Relaxed structures from a DFT study of the etch step CH3Cl(g) → CH3 (on 1 Al and 1 N) + Cl (on 1 Al) (CH3Cl breaking its C-Cl bond) on bare AlN(10-10)

They can include metastable forms, forms that only their symmetry keeps from distorting, and reference structures, such as a clean host or a free molecule. Many lattices were held, and may come from another functional. Learned potentials proposed many of the starting structures, and made any amorphous part.

A slab (48 Al, 1 C, 1 Cl, 3 H and 48 N atoms), relaxed in r2SCAN+rVV10 with the first 48 atoms held:
101
Lattice="10.556 0 0 -4.6852 8.7729 0 0 0 25" pbc="T T F"
N 8.3 0.931 6.001
N 0.482 2.393 6
N 3.22 3.856 6
N 5.958 5.318 6
N -1.861 6.78 6
N 0.877 8.242 6
Al 1.306 0.851 6.201
Al 4.044 2.313 6.201
Al 6.782 3.775 6.202
Al -1.037 5.237 6.201
Al 1.701 6.699 6.201
Al 4.439 8.161 6.201
Al 6.656 0.716 6.763
N 3.024 0.928 6.84
Al -1.162 2.178 6.763
N 5.762 2.39 6.84
Al 1.576 3.64 6.763
N -2.057 3.853 6.84
Al 4.313 5.102 6.763
N 0.681 5.315 6.84
Al -3.505 6.564 6.763
N 3.419 6.777 6.84
Al -0.767 8.026 6.763
N -4.399 8.239 6.84
N 6.92 0.221 8.64
N -0.898 1.683 8.64
N 1.84 3.146 8.64
N 4.577 4.608 8.64
N -3.241 6.07 8.64
N -0.503 7.532 8.64
Al -0.009 0.019 8.68
Al 2.728 1.482 8.68
Al 5.466 2.944 8.681
Al -2.352 4.406 8.681
Al 0.386 5.868 8.68
Al 3.124 7.33 8.68
Al 5.277 0.003 9.512
N 1.644 0.218 9.535
Al 8.015 1.465 9.512
N 4.381 1.68 9.535
Al 0.197 2.927 9.512
N 7.119 3.143 9.536
Al 2.934 4.389 9.512
N -0.699 4.605 9.535
Al 5.673 5.851 9.512
N 2.039 6.067 9.535
Al -2.146 7.314 9.512
N 4.777 7.529 9.535
Al 1.369 0.733 11.345
N 8.287 0.946 11.32
Al 4.108 2.195 11.345
N 0.473 2.411 11.32
Al 6.842 3.662 11.345
N 3.214 3.874 11.319
Al -0.976 5.123 11.343
N 5.952 5.34 11.325
Al 1.761 6.586 11.344
N -1.87 6.797 11.318
Al 4.501 8.042 11.345
N 0.861 8.26 11.324
Al 6.634 0.749 12.171
N 3.013 0.954 12.212
Al 9.373 2.211 12.165
N 5.751 2.417 12.221
Al 1.56 3.676 12.165
N -2.07 3.876 12.215
Al 4.298 5.139 12.172
N 0.669 5.338 12.214
Al -3.514 6.605 12.188
N 3.403 6.8 12.221
Al -0.795 8.057 12.187
N 6.142 8.262 12.212
N 6.928 0.198 14.011
N 9.665 1.656 13.998
N 1.86 3.126 13.998
N 4.593 4.589 14.012
N -3.219 6.056 14.018
N -0.502 7.507 14.016
Al 2.744 1.443 14.083
Al 5.484 2.914 14.098
Al -2.335 4.379 14.084
Al 0.399 5.84 14.082
Al 3.138 7.299 14.097
Al -4.67 8.758 14.083
Al 5.204 0.121 14.638
Al 7.95 1.585 14.636
Al 0.141 3.033 14.62
Al 2.872 4.512 14.637
Al 5.616 5.978 14.64
N 1.646 0.216 14.845
Al -2.2 7.42 14.764
N 4.387 1.668 14.858
N 7.132 3.132 14.87
N -0.682 4.575 14.85
N 2.04 6.051 14.872
N 4.784 7.517 14.858
Cl -2.006 7.116 17.147
H -1.675 4.776 17.328
H -0.132 5.67 17.306
C -1.135 5.632 17.721
H -1.155 5.696 18.807

A slab (48 Al, 1 C, 1 Cl, 3 H and 48 N atoms), relaxed in r2SCAN+rVV10 with the first 48 atoms held:
101
Lattice="10.556 0 0 -4.6852 8.7729 0 0 0 25" pbc="T T F"
N 8.3 0.931 6.001
N 0.482 2.393 6
N 3.22 3.856 6
N 5.958 5.318 6
N -1.861 6.78 6
N 0.877 8.242 6
Al 1.306 0.851 6.201
Al 4.044 2.313 6.201
Al 6.782 3.775 6.202
Al -1.037 5.237 6.201
Al 1.701 6.699 6.201
Al 4.439 8.161 6.201
Al 6.656 0.716 6.763
N 3.024 0.928 6.84
Al -1.162 2.178 6.763
N 5.762 2.39 6.84
Al 1.576 3.64 6.763
N -2.057 3.853 6.84
Al 4.313 5.102 6.763
N 0.681 5.315 6.84
Al -3.505 6.564 6.763
N 3.419 6.777 6.84
Al -0.767 8.026 6.763
N -4.399 8.239 6.84
N 6.92 0.221 8.64
N -0.898 1.683 8.64
N 1.84 3.146 8.64
N 4.577 4.608 8.64
N -3.241 6.07 8.64
N -0.503 7.532 8.64
Al -0.009 0.019 8.68
Al 2.728 1.482 8.68
Al 5.466 2.944 8.681
Al -2.352 4.406 8.681
Al 0.386 5.868 8.68
Al 3.124 7.33 8.68
Al 5.277 0.003 9.512
N 1.644 0.218 9.535
Al 8.015 1.465 9.512
N 4.381 1.68 9.535
Al 0.197 2.927 9.512
N 7.119 3.143 9.536
Al 2.934 4.389 9.512
N -0.699 4.605 9.535
Al 5.673 5.851 9.512
N 2.039 6.067 9.535
Al -2.146 7.314 9.512
N 4.777 7.529 9.535
Al 1.371 0.73 11.343
N 8.278 0.944 11.317
Al 4.115 2.198 11.341
N 0.471 2.413 11.322
Al 6.846 3.666 11.347
N 3.221 3.881 11.317
Al -0.981 5.133 11.336
N 5.962 5.343 11.327
Al 1.755 6.585 11.347
N -1.87 6.797 11.315
Al 4.494 8.038 11.34
N 0.854 8.253 11.327
Al 6.624 0.741 12.178
N 3.021 0.955 12.191
Al 9.365 2.206 12.156
N 5.759 2.419 12.221
Al 1.568 3.679 12.156
N -2.055 3.886 12.236
Al 4.31 5.142 12.178
N 0.652 5.332 12.235
Al -3.504 6.61 12.207
N 3.396 6.795 12.221
Al -0.806 8.05 12.208
N 6.136 8.256 12.19
N 6.913 0.182 14.019
Al 2.771 1.443 14.047
N 9.632 1.628 13.966
N 1.9 3.136 13.966
N 4.614 4.592 14.02
N -3.198 6.081 14.034
N -0.535 7.502 14.034
Al 5.87 8.736 14.046
Al 5.493 2.911 14.102
Al 8.186 4.387 14.073
Al 0.412 5.872 14.072
Al 3.136 7.289 14.101
Al 7.936 1.564 14.637
Al 0.241 2.845 14.609
Al 2.896 4.511 14.638
Al 5.19 0.099 14.671
Al 5.641 5.977 14.671
N 1.603 0.295 14.789
N 4.397 1.664 14.845
N 4.782 7.507 14.845
N 7.148 3.127 14.875
N -0.627 4.471 14.859
N 2.036 6.035 14.875
Al -2.23 7.471 14.944
C -0.48 4.199 16.317
H 0.054 3.202 16.531
H -1.433 4.084 16.835
H 0.147 4.928 16.833
Cl -1.918 6.891 17.004

A slab (48 Al, 1 C, 1 Cl, 3 H and 48 N atoms), relaxed in r2SCAN+rVV10 with the first 48 atoms held:
101
Lattice="10.556 0 0 -4.6852 8.7729 0 0 0 25" pbc="T T F"
N 8.3 0.931 6.001
N 0.482 2.393 6
N 3.22 3.856 6
N 5.958 5.318 6
N -1.861 6.78 6
N 0.877 8.242 6
Al 1.306 0.851 6.201
Al 4.044 2.313 6.201
Al 6.782 3.775 6.202
Al -1.037 5.237 6.201
Al 1.701 6.699 6.201
Al 4.439 8.161 6.201
Al 6.656 0.716 6.763
N 3.024 0.928 6.84
Al -1.162 2.178 6.763
N 5.762 2.39 6.84
Al 1.576 3.64 6.763
N -2.057 3.853 6.84
Al 4.313 5.102 6.763
N 0.681 5.315 6.84
Al -3.505 6.564 6.763
N 3.419 6.777 6.84
Al -0.767 8.026 6.763
N -4.399 8.239 6.84
N 6.92 0.221 8.64
N -0.898 1.683 8.64
N 1.84 3.146 8.64
N 4.577 4.608 8.64
N -3.241 6.07 8.64
N -0.503 7.532 8.64
Al -0.009 0.019 8.68
Al 2.728 1.482 8.68
Al 5.466 2.944 8.681
Al -2.352 4.406 8.681
Al 0.386 5.868 8.68
Al 3.124 7.33 8.68
Al 5.277 0.003 9.512
N 1.644 0.218 9.535
Al 8.015 1.465 9.512
N 4.381 1.68 9.535
Al 0.197 2.927 9.512
N 7.119 3.143 9.536
Al 2.934 4.389 9.512
N -0.699 4.605 9.535
Al 5.673 5.851 9.512
N 2.039 6.067 9.535
Al -2.146 7.314 9.512
N 4.777 7.529 9.535
Al 1.368 0.734 11.344
N 8.289 0.948 11.321
Al 4.106 2.195 11.345
N 0.472 2.411 11.32
Al 6.842 3.661 11.346
N 3.211 3.873 11.321
Al -0.976 5.123 11.344
N 5.95 5.339 11.323
Al 1.761 6.585 11.345
N -1.87 6.797 11.316
Al 4.502 8.044 11.345
N 0.863 8.26 11.322
Al 6.635 0.749 12.17
N 3.009 0.954 12.215
Al -1.181 2.212 12.169
N 5.748 2.415 12.22
Al 1.557 3.675 12.17
N -2.069 3.875 12.217
Al 4.296 5.138 12.17
N 0.668 5.337 12.217
Al -3.515 6.604 12.183
N 3.406 6.801 12.219
Al -0.795 8.057 12.183
N -4.413 8.265 12.215
N 6.932 0.2 14.01
N -0.886 1.661 14.008
N 1.852 3.122 14.008
N 4.589 4.586 14.01
N -3.225 6.055 14.004
N -0.5 7.511 14.004
Al 2.74 1.439 14.088
Al 5.479 2.911 14.096
Al 8.215 4.381 14.087
Al 0.4 5.846 14.087
Al 3.143 7.301 14.095
Al -4.666 8.759 14.087
Al 5.208 0.118 14.633
Al 7.95 1.589 14.637
Al 0.13 3.052 14.633
Al 2.868 4.513 14.636
Al 5.616 5.973 14.633
Al -2.194 7.403 14.757
N 1.651 0.204 14.866
N 4.385 1.662 14.865
N 7.126 3.131 14.861
N -0.694 4.595 14.861
N 2.045 6.055 14.861
N 4.79 7.516 14.864
Cl -1.822 6.703 17.039
H 1.77 0.007 17.156
C -2.56 8.098 17.934
H -3.367 7.689 18.536
H -1.772 8.527 18.545

A slab (48 Al, 1 C, 1 Cl, 3 H and 48 N atoms), relaxed in r2SCAN+rVV10 with the first 48 atoms held:
101
Lattice="10.556 0 0 -4.6852 8.7729 0 0 0 25" pbc="T T F"
N 8.3 0.931 6.001
N 0.482 2.393 6
N 3.22 3.856 6
N 5.958 5.318 6
N -1.861 6.78 6
N 0.877 8.242 6
Al 1.306 0.851 6.201
Al 4.044 2.313 6.201
Al 6.782 3.775 6.202
Al -1.037 5.237 6.201
Al 1.701 6.699 6.201
Al 4.439 8.161 6.201
Al 6.656 0.716 6.763
N 3.024 0.928 6.84
Al -1.162 2.178 6.763
N 5.762 2.39 6.84
Al 1.576 3.64 6.763
N -2.057 3.853 6.84
Al 4.313 5.102 6.763
N 0.681 5.315 6.84
Al -3.505 6.564 6.763
N 3.419 6.777 6.84
Al -0.767 8.026 6.763
N -4.399 8.239 6.84
N 6.92 0.221 8.64
N -0.898 1.683 8.64
N 1.84 3.146 8.64
N 4.577 4.608 8.64
N -3.241 6.07 8.64
N -0.503 7.532 8.64
Al -0.009 0.019 8.68
Al 2.728 1.482 8.68
Al 5.466 2.944 8.681
Al -2.352 4.406 8.681
Al 0.386 5.868 8.68
Al 3.124 7.33 8.68
Al 5.277 0.003 9.512
N 1.644 0.218 9.535
Al 8.015 1.465 9.512
N 4.381 1.68 9.535
Al 0.197 2.927 9.512
N 7.119 3.143 9.536
Al 2.934 4.389 9.512
N -0.699 4.605 9.535
Al 5.673 5.851 9.512
N 2.039 6.067 9.535
Al -2.146 7.314 9.512
N 4.777 7.529 9.535
Al 1.369 0.733 11.345
N 8.287 0.946 11.319
Al 4.108 2.196 11.345
N 0.473 2.412 11.32
Al 6.842 3.663 11.345
N 3.214 3.875 11.32
Al -0.976 5.124 11.343
N 5.951 5.34 11.324
Al 1.76 6.586 11.344
N -1.87 6.797 11.319
Al 4.501 8.042 11.345
N 0.861 8.26 11.324
Al 6.634 0.749 12.171
N 3.012 0.954 12.212
Al 9.373 2.211 12.165
N 5.751 2.417 12.221
Al 1.559 3.677 12.166
N -2.069 3.876 12.215
Al 4.298 5.14 12.171
N 0.668 5.339 12.215
Al -3.515 6.605 12.187
N 3.402 6.8 12.221
Al -0.796 8.057 12.188
N 6.142 8.263 12.211
N 6.928 0.199 14.012
N 9.664 1.658 13.998
N 1.858 3.127 13.999
N 4.592 4.589 14.012
N -3.22 6.056 14.017
N -0.503 7.508 14.018
Al 2.743 1.445 14.083
Al 5.484 2.915 14.097
Al -2.335 4.38 14.083
Al 0.399 5.84 14.085
Al 3.138 7.3 14.097
Al -4.671 8.76 14.083
Al 5.204 0.122 14.639
Al 7.949 1.586 14.636
Al 0.14 3.034 14.622
Al 2.871 4.513 14.637
Al 5.615 5.979 14.639
N 1.645 0.217 14.844
Al -2.203 7.42 14.762
N 4.387 1.669 14.858
N 7.132 3.133 14.87
N -0.684 4.577 14.854
N 2.04 6.052 14.871
N 4.784 7.518 14.858
Cl -2.024 7.12 17.146
H -1.799 4.766 17.321
H -0.221 5.595 17.365
C -1.24 5.597 17.741
H -1.298 5.652 18.825

A slab (48 Al, 1 C, 1 Cl, 3 H and 48 N atoms), relaxed in r2SCAN+rVV10 with the first 48 atoms held:
101
Lattice="10.556 0 0 -4.6852 8.7729 0 0 0 25" pbc="T T F"
N 8.3 0.931 6.001
N 0.482 2.393 6
N 3.22 3.856 6
N 5.958 5.318 6
N -1.861 6.78 6
N 0.877 8.242 6
Al 1.306 0.851 6.201
Al 4.044 2.313 6.201
Al 6.782 3.775 6.202
Al -1.037 5.237 6.201
Al 1.701 6.699 6.201
Al 4.439 8.161 6.201
Al 6.656 0.716 6.763
N 3.024 0.928 6.84
Al -1.162 2.178 6.763
N 5.762 2.39 6.84
Al 1.576 3.64 6.763
N -2.057 3.853 6.84
Al 4.313 5.102 6.763
N 0.681 5.315 6.84
Al -3.505 6.564 6.763
N 3.419 6.777 6.84
Al -0.767 8.026 6.763
N -4.399 8.239 6.84
N 6.92 0.221 8.64
N -0.898 1.683 8.64
N 1.84 3.146 8.64
N 4.577 4.608 8.64
N -3.241 6.07 8.64
N -0.503 7.532 8.64
Al -0.009 0.019 8.68
Al 2.728 1.482 8.68
Al 5.466 2.944 8.681
Al -2.352 4.406 8.681
Al 0.386 5.868 8.68
Al 3.124 7.33 8.68
Al 5.277 0.003 9.512
N 1.644 0.218 9.535
Al 8.015 1.465 9.512
N 4.381 1.68 9.535
Al 0.197 2.927 9.512
N 7.119 3.143 9.536
Al 2.934 4.389 9.512
N -0.699 4.605 9.535
Al 5.673 5.851 9.512
N 2.039 6.067 9.535
Al -2.146 7.314 9.512
N 4.777 7.529 9.535
Al 1.367 0.732 11.344
N 8.283 0.948 11.324
Al 4.106 2.194 11.345
N 0.469 2.409 11.319
Al 6.845 3.657 11.345
N 3.209 3.873 11.32
Al -0.976 5.125 11.345
N 5.952 5.336 11.32
Al 1.761 6.586 11.343
N -1.866 6.803 11.325
Al 4.498 8.047 11.344
N 0.867 8.259 11.319
Al 6.627 0.744 12.189
N 3.008 0.951 12.211
Al 9.371 2.211 12.171
N 5.75 2.415 12.211
Al 1.553 3.673 12.165
N -2.067 3.878 12.219
Al 4.297 5.138 12.165
N 0.669 5.34 12.218
Al -3.52 6.601 12.171
N 3.405 6.8 12.217
Al -0.776 8.067 12.19
N 6.14 8.262 12.219
N 6.918 0.195 14.019
N 9.665 1.659 14.011
N 1.844 3.118 13.997
N 4.597 4.588 13.997
N -3.226 6.049 14.011
N -0.48 7.519 14.022
Al 2.75 1.448 14.081
Al 5.481 2.906 14.082
Al -2.334 4.374 14.095
Al 0.4 5.841 14.088
Al 3.137 7.302 14.085
Al -4.679 8.76 14.095
Al 7.941 1.581 14.639
Al 0.13 3.046 14.637
Al 2.88 4.49 14.618
Al 5.609 5.973 14.636
Al -2.203 7.438 14.639
Al 5.22 0.113 14.771
N 4.379 1.682 14.842
N 1.651 0.206 14.856
N 7.124 3.129 14.857
N -0.688 4.592 14.866
N 2.056 6.034 14.86
N 4.779 7.513 14.867
H 1.825 6.558 16.9
Cl 0.731 8.635 17.158
C 1.596 7.164 17.784
H 2.489 7.526 18.286
H 0.907 6.681 18.471
